Relaxed structures from a DFT study of Mo(CO)6 adsorbed on Si-terminated hexagonal MoSi2(10-11)

They can include metastable forms and reference structures, such as a clean host or a free molecule. Learned potentials proposed many of the starting structures, and made any amorphous part.

A slab (C6Mo31O6Si70), relaxed in rev-vdW-DF2 with the first 45 atoms held:
113
Lattice="13.8718 0 0 -5.2924 12.8226 0 0 0 27.5" pbc="T T F"
Si 7.802 1.327 6.018
Si 2.546 1.763 6
Si 3.97 3.891 6.018
Si -1.287 4.328 6
Si 0.137 6.456 6.018
Si 8.752 6.892 6
Si -3.696 9.02 6.018
Si 4.919 9.457 6
Si 6.343 11.585 6.018
Si 1.086 12.021 6
Si 11.927 1.24 6.596
Si 8.094 3.804 6.596
Si 4.261 6.369 6.596
Si 0.429 8.933 6.596
Si -3.404 11.498 6.596
Si 5.538 2.025 7.139
Mo 0.258 2.458 7.148
Si 1.705 4.59 7.139
Mo 10.297 5.023 7.148
Si -2.128 7.154 7.139
Mo 6.464 7.587 7.148
Si 7.911 9.719 7.139
Mo 2.631 10.152 7.148
Si 4.079 12.283 7.139
Mo -1.202 12.716 7.148
Mo 9.633 1.958 7.717
Mo 5.8 4.523 7.717
Mo 1.968 7.087 7.717
Mo -1.865 9.652 7.717
Mo 8.174 12.216 7.717
Mo 7.054 0.176 8.287
Si 1.803 0.589 8.296
Mo 3.221 2.74 8.287
Si 11.842 3.153 8.296
Mo -0.612 5.305 8.287
Si 8.009 5.718 8.296
Mo 9.427 7.869 8.287
Si 4.176 8.282 8.296
Mo 5.594 10.434 8.287
Si 0.343 10.847 8.296
Si 11.172 0.112 8.839
Si 7.34 2.676 8.839
Si 3.507 5.241 8.839
Si -0.326 7.805 8.839
Si -4.159 10.37 8.839
Si 4.683 0.874 9.43
Si 13.305 1.325 9.376
Si 0.85 3.439 9.43
Si 9.472 3.89 9.376
Si 10.889 6.004 9.43
Si 5.639 6.454 9.376
Si 7.055 8.568 9.429
Si 1.806 9.019 9.375
Si 3.223 11.132 9.429
Si -2.026 11.583 9.375
Si 8.794 0.777 10.089
Si 4.962 3.342 10.089
Si 1.129 5.906 10.089
Si -2.703 8.47 10.088
Si 7.335 11.035 10.089
Mo 11.007 1.957 10.479
Mo 7.175 4.522 10.478
Mo 3.342 7.086 10.478
Mo -0.491 9.651 10.478
Mo -4.324 12.216 10.476
Si 2.402 1.547 10.594
Si -1.432 4.111 10.595
Si 8.607 6.676 10.595
Si 4.775 9.24 10.596
Si 0.942 11.805 10.595
Mo 6.531 1.481 11.177
Mo 2.698 4.044 11.176
Mo -1.136 6.609 11.177
Mo 8.904 9.174 11.17
Mo 5.071 11.739 11.173
Mo 0.07 2.21 11.614
Mo 10.109 4.776 11.614
Mo 6.276 7.34 11.614
Mo 2.443 9.903 11.612
Mo -1.389 12.468 11.613
Si 12.557 0.136 11.841
Si 8.728 2.697 11.839
Si 4.894 5.263 11.839
Si 1.061 7.827 11.839
Si -2.772 10.39 11.84
Si 4.204 2.114 12.237
Si 0.37 4.677 12.238
Si 10.409 7.245 12.237
Si 6.579 9.809 12.238
Si 2.745 12.371 12.237
Si 1.663 0.381 12.83
Si 10.248 0.987 12.836
Si 11.702 2.945 12.833
Si 6.417 3.555 12.833
Si 7.867 5.514 12.833
Si 2.581 6.118 12.833
Si 4.033 8.074 12.831
Si -1.251 8.683 12.835
Si 0.204 10.639 12.833
Si 8.79 11.247 12.822
O 4.255 10.859 15.291
O 8.498 8.665 15.38
O 13.278 0.582 15.872
C 5.199 10.79 15.944
C 7.889 9.432 15.984
C 7.589 12.421 16.316
Mo 6.828 10.718 17.2
C 6.021 9.067 18.123
C 8.419 10.699 18.505
C 5.804 11.918 18.517
O 5.562 8.15 18.641
O 9.304 10.695 19.239
O 5.233 12.578 19.265

A slab (C6Mo31O6Si70), relaxed in rev-vdW-DF2 with the first 45 atoms held:
113
Lattice="13.8718 0 0 -5.2924 12.8226 0 0 0 27.5" pbc="T T F"
Si 7.802 1.327 6.018
Si 2.546 1.763 6
Si 3.97 3.891 6.018
Si -1.287 4.328 6
Si 0.137 6.456 6.018
Si 8.752 6.892 6
Si -3.696 9.02 6.018
Si 4.919 9.457 6
Si 6.343 11.585 6.018
Si 1.086 12.021 6
Si 11.927 1.24 6.596
Si 8.094 3.804 6.596
Si 4.261 6.369 6.596
Si 0.429 8.933 6.596
Si -3.404 11.498 6.596
Si 5.538 2.025 7.139
Mo 0.258 2.458 7.148
Si 1.705 4.59 7.139
Mo 10.297 5.023 7.148
Si -2.128 7.154 7.139
Mo 6.464 7.587 7.148
Si 7.911 9.719 7.139
Mo 2.631 10.152 7.148
Si 4.079 12.283 7.139
Mo -1.202 12.716 7.148
Mo 9.633 1.958 7.717
Mo 5.8 4.523 7.717
Mo 1.968 7.087 7.717
Mo -1.865 9.652 7.717
Mo 8.174 12.216 7.717
Mo 7.054 0.176 8.287
Si 1.803 0.589 8.296
Mo 3.221 2.74 8.287
Si 11.842 3.153 8.296
Mo -0.612 5.305 8.287
Si 8.009 5.718 8.296
Mo 9.427 7.869 8.287
Si 4.176 8.282 8.296
Mo 5.594 10.434 8.287
Si 0.343 10.847 8.296
Si 11.172 0.112 8.839
Si 7.34 2.676 8.839
Si 3.507 5.241 8.839
Si -0.326 7.805 8.839
Si -4.159 10.37 8.839
Si 4.682 0.875 9.428
Si 13.305 1.325 9.375
Si 0.849 3.439 9.429
Si 9.472 3.89 9.376
Si 10.89 6.004 9.43
Si 5.639 6.455 9.375
Si 7.057 8.568 9.43
Si 1.807 9.019 9.375
Si 3.223 11.133 9.429
Si -2.027 11.583 9.376
Si 8.797 0.778 10.085
Si 4.963 3.343 10.085
Si 1.129 5.906 10.089
Si -2.704 8.471 10.09
Si 7.335 11.035 10.089
Mo 11.008 1.958 10.478
Mo 7.174 4.522 10.479
Mo 3.342 7.087 10.478
Mo -0.49 9.652 10.479
Mo -4.325 12.216 10.476
Si 2.401 1.546 10.595
Si -1.431 4.112 10.596
Si 8.607 6.676 10.595
Si 4.774 9.24 10.595
Si 0.94 11.804 10.593
Mo 6.531 1.48 11.167
Mo 2.698 4.045 11.171
Mo -1.135 6.61 11.178
Mo 8.904 9.174 11.177
Mo 5.071 11.738 11.176
Mo 0.07 2.212 11.613
Mo 10.108 4.774 11.614
Mo 6.275 7.339 11.614
Mo 2.443 9.904 11.613
Mo -1.389 12.47 11.613
Si 12.559 0.135 11.84
Si 8.725 2.696 11.843
Si 4.892 5.261 11.839
Si 1.062 7.826 11.838
Si -2.772 10.393 11.841
Si 4.212 2.114 12.228
Si 0.375 4.678 12.239
Si 10.41 7.243 12.238
Si 6.576 9.806 12.237
Si 2.745 12.373 12.228
Si 1.657 0.381 12.827
Si 10.245 0.991 12.835
Si 11.701 2.944 12.833
Si 6.414 3.55 12.835
Si 7.867 5.509 12.833
Si 2.584 6.113 12.835
Si 4.033 8.074 12.833
Si -1.249 8.684 12.834
Si 0.202 10.641 12.833
Si 8.786 11.249 12.833
O 6.785 0.681 15.268
O 2.706 3.033 15.346
O -2.472 11.143 15.782
C 5.838 0.746 15.918
C 3.25 2.229 15.965
C -1.977 12.071 16.246
Mo 4.209 0.862 17.171
C 5.111 2.434 18.143
C 2.62 0.965 18.475
C -0.142 12.378 18.451
O 5.617 3.309 18.689
O 1.737 1.021 19.208
O 0.382 11.654 19.173

A slab (C6Mo31O6Si70), relaxed in rev-vdW-DF2 with the first 45 atoms held:
113
Lattice="13.8718 0 0 -5.2924 12.8226 0 0 0 27.5" pbc="T T F"
Si 7.802 1.327 6.018
Si 2.546 1.763 6
Si 3.97 3.891 6.018
Si -1.287 4.328 6
Si 0.137 6.456 6.018
Si 8.752 6.892 6
Si -3.696 9.02 6.018
Si 4.919 9.457 6
Si 6.343 11.585 6.018
Si 1.086 12.021 6
Si 11.927 1.24 6.596
Si 8.094 3.804 6.596
Si 4.261 6.369 6.596
Si 0.429 8.933 6.596
Si -3.404 11.498 6.596
Si 5.538 2.025 7.139
Mo 0.258 2.458 7.148
Si 1.705 4.59 7.139
Mo 10.297 5.023 7.148
Si -2.128 7.154 7.139
Mo 6.464 7.587 7.148
Si 7.911 9.719 7.139
Mo 2.631 10.152 7.148
Si 4.079 12.283 7.139
Mo -1.202 12.716 7.148
Mo 9.633 1.958 7.717
Mo 5.8 4.523 7.717
Mo 1.968 7.087 7.717
Mo -1.865 9.652 7.717
Mo 8.174 12.216 7.717
Mo 7.054 0.176 8.287
Si 1.803 0.589 8.296
Mo 3.221 2.74 8.287
Si 11.842 3.153 8.296
Mo -0.612 5.305 8.287
Si 8.009 5.718 8.296
Mo 9.427 7.869 8.287
Si 4.176 8.282 8.296
Mo 5.594 10.434 8.287
Si 0.343 10.847 8.296
Si 11.172 0.112 8.839
Si 7.34 2.676 8.839
Si 3.507 5.241 8.839
Si -0.326 7.805 8.839
Si -4.159 10.37 8.839
Si 4.683 0.875 9.43
Si 13.305 1.325 9.375
Si 0.849 3.439 9.429
Si 9.472 3.89 9.375
Si 10.889 6.003 9.429
Si 5.639 6.454 9.375
Si 7.057 8.568 9.43
Si 1.806 9.019 9.376
Si 3.223 11.133 9.43
Si -2.027 11.583 9.376
Si 8.794 0.777 10.089
Si 4.962 3.341 10.088
Si 1.128 5.906 10.089
Si -2.704 8.47 10.089
Si 7.335 11.035 10.089
Mo 11.008 1.957 10.478
Mo 7.175 4.522 10.478
Mo 3.342 7.087 10.476
Mo -0.491 9.651 10.479
Mo -4.324 12.216 10.478
Si 2.401 1.546 10.595
Si -1.431 4.111 10.596
Si 8.607 6.676 10.594
Si 4.775 9.24 10.595
Si 0.941 11.805 10.595
Mo 6.53 1.48 11.177
Mo 2.698 4.045 11.17
Mo -1.136 6.609 11.173
Mo 8.904 9.174 11.177
Mo 5.071 11.738 11.176
Mo 0.07 2.211 11.613
Mo 10.109 4.774 11.611
Mo 6.276 7.339 11.613
Mo 2.443 9.903 11.614
Mo -1.39 12.469 11.614
Si 12.559 0.134 11.839
Si 8.727 2.698 11.839
Si 4.894 5.261 11.84
Si 1.058 7.829 11.841
Si -2.771 10.39 11.839
Si 4.203 2.116 12.237
Si 0.372 4.68 12.237
Si 10.411 7.242 12.236
Si 6.578 9.807 12.237
Si 2.744 12.371 12.238
Si 1.66 0.386 12.833
Si 10.247 0.989 12.833
Si 11.699 2.945 12.831
Si 6.415 3.554 12.835
Si 7.87 5.51 12.833
Si 2.584 6.117 12.824
Si 4.036 8.074 12.83
Si -1.251 8.68 12.836
Si 0.203 10.638 12.834
Si 8.79 11.249 12.833
O -2.054 5.762 15.278
O 2.178 3.482 15.355
C -1.111 5.655 15.929
O 1.724 8.198 15.903
C 1.566 4.243 15.964
C 1.308 7.22 16.34
Mo 0.508 5.519 17.192
C -0.343 3.86 18.059
O -0.829 2.935 18.54
C 2.079 5.441 18.518
C -0.507 6.706 18.527
O 2.951 5.404 19.266
O -1.071 7.359 19.287

A slab (C6Mo31O6Si70), relaxed in rev-vdW-DF2 with the first 45 atoms held:
113
Lattice="13.8718 0 0 -5.2924 12.8226 0 0 0 27.5" pbc="T T F"
Si 7.802 1.327 6.018
Si 2.546 1.763 6
Si 3.97 3.891 6.018
Si -1.287 4.328 6
Si 0.137 6.456 6.018
Si 8.752 6.892 6
Si -3.696 9.02 6.018
Si 4.919 9.457 6
Si 6.343 11.585 6.018
Si 1.086 12.021 6
Si 11.927 1.24 6.596
Si 8.094 3.804 6.596
Si 4.261 6.369 6.596
Si 0.429 8.933 6.596
Si -3.404 11.498 6.596
Si 5.538 2.025 7.139
Mo 0.258 2.458 7.148
Si 1.705 4.59 7.139
Mo 10.297 5.023 7.148
Si -2.128 7.154 7.139
Mo 6.464 7.587 7.148
Si 7.911 9.719 7.139
Mo 2.631 10.152 7.148
Si 4.079 12.283 7.139
Mo -1.202 12.716 7.148
Mo 9.633 1.958 7.717
Mo 5.8 4.523 7.717
Mo 1.968 7.087 7.717
Mo -1.865 9.652 7.717
Mo 8.174 12.216 7.717
Mo 7.054 0.176 8.287
Si 1.803 0.589 8.296
Mo 3.221 2.74 8.287
Si 11.842 3.153 8.296
Mo -0.612 5.305 8.287
Si 8.009 5.718 8.296
Mo 9.427 7.869 8.287
Si 4.176 8.282 8.296
Mo 5.594 10.434 8.287
Si 0.343 10.847 8.296
Si 11.172 0.112 8.839
Si 7.34 2.676 8.839
Si 3.507 5.241 8.839
Si -0.326 7.805 8.839
Si -4.159 10.37 8.839
Si 4.683 0.875 9.43
Si 13.305 1.325 9.375
Si 0.85 3.439 9.429
Si 9.471 3.89 9.376
Si 10.888 6.004 9.429
Si 5.639 6.454 9.376
Si 7.057 8.568 9.43
Si 1.806 9.019 9.376
Si 3.223 11.133 9.43
Si -2.026 11.584 9.375
Si 8.794 0.777 10.089
Si 4.962 3.341 10.089
Si 1.13 5.907 10.086
Si -2.704 8.47 10.089
Si 7.336 11.035 10.089
Mo 11.007 1.957 10.476
Mo 7.174 4.522 10.477
Mo 3.342 7.086 10.479
Mo -0.491 9.651 10.478
Mo -4.323 12.216 10.477
Si 2.401 1.546 10.595
Si -1.433 4.111 10.592
Si 8.608 6.675 10.597
Si 4.774 9.24 10.595
Si 0.941 11.805 10.595
Mo 6.53 1.481 11.177
Mo 2.697 4.044 11.176
Mo -1.135 6.608 11.17
Mo 8.904 9.174 11.177
Mo 5.071 11.739 11.176
Mo 0.069 2.211 11.613
Mo 10.109 4.775 11.614
Mo 6.277 7.34 11.614
Mo 2.443 9.903 11.614
Mo -1.39 12.468 11.614
Si 12.561 0.132 11.84
Si 8.726 2.699 11.841
Si 4.893 5.263 11.84
Si 1.06 7.825 11.842
Si -2.771 10.39 11.837
Si 4.202 2.113 12.238
Si 0.372 4.678 12.229
Si 10.414 7.242 12.239
Si 6.578 9.808 12.238
Si 2.743 12.371 12.238
Si 1.659 0.382 12.834
Si 10.247 0.987 12.828
Si 11.699 2.943 12.823
Si 6.413 3.556 12.833
Si 7.867 5.509 12.834
Si 2.58 6.119 12.835
Si 4.034 8.073 12.832
Si -1.249 8.677 12.835
Si 0.2 10.637 12.833
Si 8.792 11.246 12.833
O -0.797 5.41 15.346
O 12.931 0.688 15.769
O 8.992 3.142 15.791
C -1.268 4.61 16.028
C 12.523 1.625 16.296
C 10.012 3.183 16.32
Mo 11.8 3.246 17.346
C -0.309 3.296 18.404
C 11.082 4.814 18.467
C 11.022 1.937 18.729
O 0.676 3.321 18.997
O 10.682 5.684 19.103
O 10.591 1.211 19.508
